Relaxed structures from a DFT study of the aqueous cleavage of the Si-N bond of Si(NH2)2F-NHSiH3 (a cluster model of silicon nitride) by HF with acetic acid; 3 further explicit waters, its parts already together

They can include metastable forms and fragments. Learned potentials proposed many of the starting structures.

The reactants' complex (2 C, 2 F, 19 H, 3 N, 5 O and 2 Si atoms, singlet), relaxed in B3LYP-D4 in a continuum of water:
33
pbc="F F F"
N -0.52 -2.252 -1.329
Si 0.922 -1.518 -0.896
N 1.446 -1.842 0.807
F 2.08 -2.297 -1.71
N 0.944 0.153 -1.067
Si 0.491 1.154 -2.419
F -0.458 1.558 2.356
C -3.553 0.755 -1.121
C -2.654 0.529 0.062
O -2.114 1.626 0.54
O -2.434 -0.597 0.517
O 1.826 1.847 1.194
O -0.579 -1.054 2.518
O 3.59 -0.185 1.579
H -0.574 -3.236 -1.584
H -1.405 -1.887 -0.978
H 2.312 -1.307 1.077
H 1.645 -2.837 0.966
H 1.361 0.694 -0.292
H -0.108 0.281 -3.454
H 1.679 1.844 -2.986
H -0.484 2.189 -2.005
H 0.694 -1.565 1.503
H -2.921 0.947 -2.004
H -4.171 -0.131 -1.31
H -4.182 1.643 -0.967
H -1.433 1.505 1.319
H 2.051 2.787 1.134
H 0.953 1.795 1.68
H -0.418 -0.081 2.621
H -1.316 -1.044 1.867
H 4.289 -0.11 0.911
H 3.042 0.632 1.471

The products' complex (2 C, 2 F, 19 H, 3 N, 5 O and 2 Si atoms, singlet), relaxed in B3LYP-D4 in a continuum of water:
33
pbc="F F F"
N 2.484 -1.596 -0.306
Si 1.014 -1.366 -1.488
N -0.346 -1.1 -2.794
F 1.414 -2.765 -2.227
N 2.237 0.643 1.604
Si 1.508 2.073 0.932
F 1.743 -0.014 -2.045
C -3.232 2.134 -0.337
C -2.38 1.007 -0.882
O -2.205 -0.009 -0.126
O -1.858 1.12 -2.021
O -1.678 0.395 2.582
O -0.023 -1.351 -0.234
O 0.256 -1.683 2.484
H 1.651 0.087 2.231
H 2.519 -0.794 0.368
H -0.926 -0.251 -2.571
H 0.034 -0.976 -3.739
H 3.145 0.78 2.053
H 1.086 3.085 1.942
H 2.513 2.706 0.043
H 0.315 1.679 0.155
H -1.005 -0.311 2.683
H -2.611 2.724 0.359
H -4.085 1.739 0.234
H -3.584 2.798 -1.138
H -1.947 0.312 1.64
H 3.387 -1.637 -0.789
H -0.994 -1.894 -2.844
H -0.109 -2.538 2.756
H 0.188 -1.672 1.5
H 2.411 -2.453 0.254
H -0.922 -0.87 -0.279

An intermediate (2 C, 2 F, 19 H, 3 N, 5 O and 2 Si atoms, singlet), relaxed in B3LYP-D4 in a continuum of water:
33
pbc="F F F"
N 0.114 1.272 -1.304
Si -1.619 1.266 -0.703
N -1.319 -0.527 -0.066
F -2.68 0.626 -1.775
N -1.998 1.824 0.866
Si -2.372 3.457 1.335
F -1.856 2.804 -1.372
C 3.238 -0.456 2.141
C 1.965 -0.068 1.413
O 1.938 1.002 0.743
O 0.969 -0.855 1.517
O -0.335 -2.92 -1.623
O 1.086 -3.409 0.65
O 0.694 -0.855 -3.079
H 0.355 2.149 -1.776
H 0.322 0.495 -1.978
H -1.16 -1.217 -0.813
H -2.132 -0.872 0.454
H 1.121 -2.495 1.036
H -2.577 3.435 2.805
H -1.27 4.402 1.026
H -3.609 3.969 0.696
H -0.566 -3.748 -2.071
H 3.034 -0.517 3.222
H 4.048 0.263 1.962
H 3.555 -1.459 1.814
H 0.212 -3.177 -0.835
H -1.986 1.156 1.635
H -0.492 -0.603 0.574
H 0.175 -0.788 -3.894
H 2.012 -3.66 0.512
H 0.796 1.158 -0.499
H 0.337 -1.652 -2.613

An intermediate (2 C, 2 F, 19 H, 3 N, 5 O and 2 Si atoms, singlet), relaxed in B3LYP-D4 in a continuum of water:
33
pbc="F F F"
N 2.199 -1.684 0.153
Si 1.08 -0.752 -1.11
N 0.05 0.22 -2.42
F 1.379 -1.974 -2.236
N 0.861 0.74 0.157
Si 2.085 2.055 0.196
F 2.474 0.077 -1.662
C -3.939 1.85 -0.022
C -2.636 1.117 -0.284
O -2.586 -0.134 -0.106
O -1.641 1.807 -0.674
O 0.976 -0.755 2.712
O -0.312 -1.514 -0.48
O -0.514 -2.873 1.848
H -0.076 1.165 -0.033
H 2.036 -1.413 1.136
H -0.634 0.867 -1.984
H 0.638 0.771 -3.052
H 0.768 0.343 1.107
H 2.078 2.753 -1.102
H 1.662 2.991 1.265
H 3.401 1.483 0.538
H 1.349 -0.796 3.604
H -3.78 2.595 0.774
H -4.743 1.165 0.274
H -4.238 2.402 -0.927
H 0.393 -1.548 2.614
H 3.195 -1.551 -0.043
H -0.486 -0.429 -3.002
H -1.458 -2.893 2.068
H -0.465 -2.435 0.956
H 2.021 -2.691 0.102
H -1.132 -0.96 -0.364

An intermediate (2 C, 2 F, 19 H, 3 N, 5 O and 2 Si atoms, singlet), relaxed in B3LYP-D4 in a continuum of water:
33
pbc="F F F"
N -0.185 1.318 -1.98
Si -0.711 1.598 -0.148
N -1.168 2.03 1.69
F -2.187 2.25 -0.697
N -1.419 -0.053 -0.006
Si -3.043 -0.455 -0.429
F -0.014 3.15 -0.258
C 2.829 -0.152 1.163
C 1.366 0.189 1.248
O 0.949 1.041 0.363
O 0.624 -0.34 2.093
O 0.228 -2.133 -1.111
O 0.734 -3.106 1.497
O 2.099 -0.586 -2.328
H -0.921 0.848 -2.515
H 0.665 0.736 -2.08
H -0.821 1.308 2.332
H -2.183 2.085 1.819
H 0.739 -2.203 1.881
H -3.279 -0.207 -1.875
H -3.244 -1.906 -0.168
H -4.104 0.268 0.329
H -0.363 -1.388 -0.832
H 2.938 -0.967 0.428
H 3.202 -0.507 2.132
H 3.417 0.704 0.806
H 0.477 -2.558 -0.26
H -1.103 -0.535 0.839
H -0.778 2.926 1.997
H 2.146 -0.869 -3.253
H 1.621 -3.453 1.672
H 0.002 2.204 -2.456
H 1.489 -1.236 -1.893

An intermediate (2 C, 2 F, 19 H, 3 N, 5 O and 2 Si atoms, singlet), relaxed in B3LYP-D4 in a continuum of water:
33
pbc="F F F"
N -0.217 0.196 -2.724
Si 0.052 -1.398 -2.094
N -1.806 -1.432 -1.43
F 1.634 -1.451 -2.737
N 0.647 -1.704 -0.505
Si 2.303 -1.919 -0.054
F -0.382 -2.7 -3.017
C 1.577 0.214 3.633
C 0.808 0.554 2.389
O -0.382 0.268 2.244
O 1.512 1.199 1.487
O -2.413 0.702 0.494
O 0.49 2.045 -0.697
O -1.99 3.256 -0.363
H -1.163 0.523 -2.916
H 0.995 1.47 0.638
H -2.015 -2.317 -0.957
H -2.032 -0.673 -0.759
H -0.335 2.57 -0.574
H 2.325 -2.099 1.421
H 2.919 -3.125 -0.667
H 3.17 -0.76 -0.386
H -3.201 0.483 1.014
H 2.587 -0.136 3.38
H 1.682 1.131 4.235
H 1.042 -0.541 4.222
H -1.649 0.579 1.11
H -0.009 -1.713 0.273
H -2.481 -1.358 -2.197
H -2.051 3.874 0.381
H 0.256 1.364 -1.385
H 0.411 0.514 -3.46
H -2.284 2.384 0

An intermediate (2 C, 2 F, 19 H, 3 N, 5 O and 2 Si atoms, singlet), relaxed in B3LYP-D4 in a continuum of water:
33
pbc="F F F"
N -1.033 -0.329 1.465
Si -1.384 0.828 -0.042
N -1.566 1.833 -1.707
F -2.622 -0.194 -0.572
N -2.477 1.914 0.836
Si -2.077 3.334 1.704
F -0.025 1.755 0.359
C 3.967 -1.352 1.133
C 2.535 -0.909 0.911
O 1.789 -0.674 1.89
O 2.161 -0.786 -0.311
O 1.944 -3.1 -1.773
O -0.212 -0.258 -0.988
O -0.761 -2.692 -1.852
H -3.464 1.67 0.81
H -1.436 -1.261 1.334
H -2.552 2.006 -1.921
H -1.116 2.75 -1.638
H 2.413 -3.021 -2.617
H -1.146 3.095 2.844
H -3.33 3.91 2.264
H -1.437 4.389 0.867
H 2.145 -2.263 -1.286
H 4.646 -0.565 0.766
H 4.173 -1.54 2.195
H 4.172 -2.259 0.544
H 0.757 -0.415 -0.646
H -1.442 0.05 2.322
H -1.156 1.362 -2.519
H -1.106 -2.736 -2.756
H -0.545 -1.142 -1.327
H -0.013 -0.458 1.634
H 0.196 -2.94 -1.923

An intermediate (2 C, 2 F, 19 H, 3 N, 5 O and 2 Si atoms, singlet), relaxed in B3LYP-D4 in a continuum of water:
33
pbc="F F F"
N 2.089 -1.91 0.94
Si 1.32 -1.087 -0.653
N 0.704 -0.348 -2.336
F 1.795 -2.495 -1.521
N 0.853 0.429 0.271
Si 1.886 1.828 0.304
F 2.872 -0.419 -1.005
C -3.607 2.107 -0.953
C -2.21 1.57 -1.076
O -1.658 1.354 -2.155
O -1.62 1.351 0.081
O 0.362 -1.294 3.305
O -0.239 -1.793 -0.333
O -1.871 -1.17 1.691
H -0.644 0.981 -0.001
H 1.541 -1.722 1.797
H -0.113 0.277 -2.234
H 1.436 0.186 -2.813
H 0.55 0.192 1.22
H 1.196 2.884 1.095
H 3.216 1.623 0.936
H 2.081 2.343 -1.072
H 0.54 -0.425 3.695
H -3.587 3.051 -0.387
H -4.221 1.395 -0.38
H -4.048 2.272 -1.943
H -0.488 -1.185 2.813
H 3.042 -1.577 1.114
H 0.426 -1.095 -2.978
H -2.125 -0.257 1.477
H -0.323 -2.701 -0.655
H 2.15 -2.928 0.841
H -1.302 -1.434 0.916
